Relaxed surfaces of DyCrO3 (Pnma)

Miller indices refer to the conventional cell with roughly a = 5.5 Å, b = 7.6 Å, c = 5.3 Å. A slab's termination, or an adsorbate's site, needn't be the most stable one. Unless it was free, the lattice is the bulk crystal's, which may come from another functional.

A (301) slab (24 Cr, 24 Dy and 72 O atoms, net moment 0.1 μB), relaxed in r2SCAN+rVV10 with the first 53 atoms held:
120
Lattice="7.5033 0 0 0 16.5691 0 0 0 26.2858" pbc="T T F"
Dy 1.876 12.062 11.136
O 0.402 0.037 11.178
O 3.349 0.037 11.178
Dy 1.876 3.96 11.2
O 1.876 14.279 11.319
O 4.154 2.683 11.507
O 7.101 2.683 11.507
O 5.627 5.871 11.67
Cr 0 6.451 11.677
Cr 3.752 6.451 11.677
O 1.876 7.03 11.685
Cr 0 14.735 11.677
Cr 3.752 14.735 11.677
O 0.402 10.218 11.847
O 3.349 10.218 11.847
O 5.627 15.191 12.035
Dy 5.627 0.839 12.219
Dy 5.627 8.941 12.154
O 4.154 12.864 12.176
O 7.101 12.864 12.176
Dy 1.876 0.405 12.868
O 0.402 4.949 12.911
O 3.349 4.949 12.911
Dy 1.876 8.872 12.933
O 1.876 2.622 13.052
O 4.154 7.595 13.24
O 7.101 7.595 13.24
Cr 0 3.078 13.41
Cr 3.752 3.078 13.41
O 5.627 10.783 13.403
Cr 0 11.362 13.41
Cr 3.752 11.362 13.41
O 1.876 11.942 13.417
O 0.402 15.13 13.58
O 3.349 15.13 13.58
O 5.627 3.534 13.768
O 4.154 1.206 13.909
O 7.101 1.206 13.909
Dy 5.627 13.853 13.887
Dy 5.627 5.751 13.951
Dy 1.876 5.317 14.601
O 0.402 9.861 14.644
O 3.349 9.861 14.644
Dy 1.876 13.783 14.666
O 1.876 7.534 14.785
O 4.154 12.506 14.973
O 7.101 12.506 14.973
Cr 0 7.989 15.143
Cr 3.752 7.989 15.143
O 5.627 15.695 15.135
Cr 0 16.274 15.143
Cr 3.752 16.274 15.143
O 1.876 0.284 15.15
O 1.876 4.497 7.745
Dy 1.876 2.273 7.915
O 0.144 6.873 7.978
O 3.607 6.873 7.978
Cr 0.086 4.979 8.306
Cr 3.665 4.979 8.306
O 0.397 0.38 8.394
O 3.355 0.38 8.395
O 5.627 5.23 8.535
O 3.935 3.05 8.722
O 7.32 3.05 8.722
Dy 5.627 7.349 8.847
Dy 5.627 15.807 8.845
Dy 1.876 7.258 9.306
Dy 1.876 15.669 9.506
O 1.876 9.435 9.601
O 0.208 11.727 9.647
O 3.544 11.727 9.646
O 4.197 14.464 9.767
O 7.058 14.465 9.767
Cr 0.007 1.535 9.929
Cr 3.744 1.535 9.929
O 5.627 1.031 9.97
Cr 0.062 9.954 10.014
Cr 3.689 9.954 10.014
O 1.876 2.05 10.055
O 0.394 5.273 10.156
O 3.358 5.273 10.156
O 5.627 10.225 10.181
Dy 5.628 3.941 10.33
Dy 5.627 12.565 10.313
O 4.179 7.984 10.524
O 7.076 7.984 10.524
O 0.392 3.436 15.396
O 3.359 3.436 15.396
O 4.108 6.101 15.607
O 7.147 6.1 15.608
O 5.628 8.413 15.573
Dy 5.627 2.223 15.655
Dy 5.63 10.64 15.674
Dy 1.876 2.001 16.286
Dy 1.871 10.319 16.337
O 0.236 14.782 16.4
O 3.516 14.781 16.401
O 1.876 12.539 16.565
O 4.108 0.884 16.713
O 7.147 0.885 16.713
Cr 3.818 12.96 16.791
Cr 7.436 12.959 16.792
O 5.627 4.105 16.942
Cr 3.835 4.755 16.888
Cr 7.42 4.753 16.888
O 1.875 5.016 16.93
O 0.409 8.397 17.038
O 3.345 8.401 17.039
Dy 5.629 15.652 17.227
O 4.001 11.028 17.277
O 7.255 11.032 17.275
O 5.627 13.429 17.369
Dy 5.629 7.09 17.487
Dy 1.873 6.904 18.013
O 3.901 6.001 18.341
O 7.353 5.996 18.343
Cr 3.793 9.594 18.405
Cr 7.462 9.591 18.418
O 5.622 9.035 18.652
O 1.883 9.658 18.776
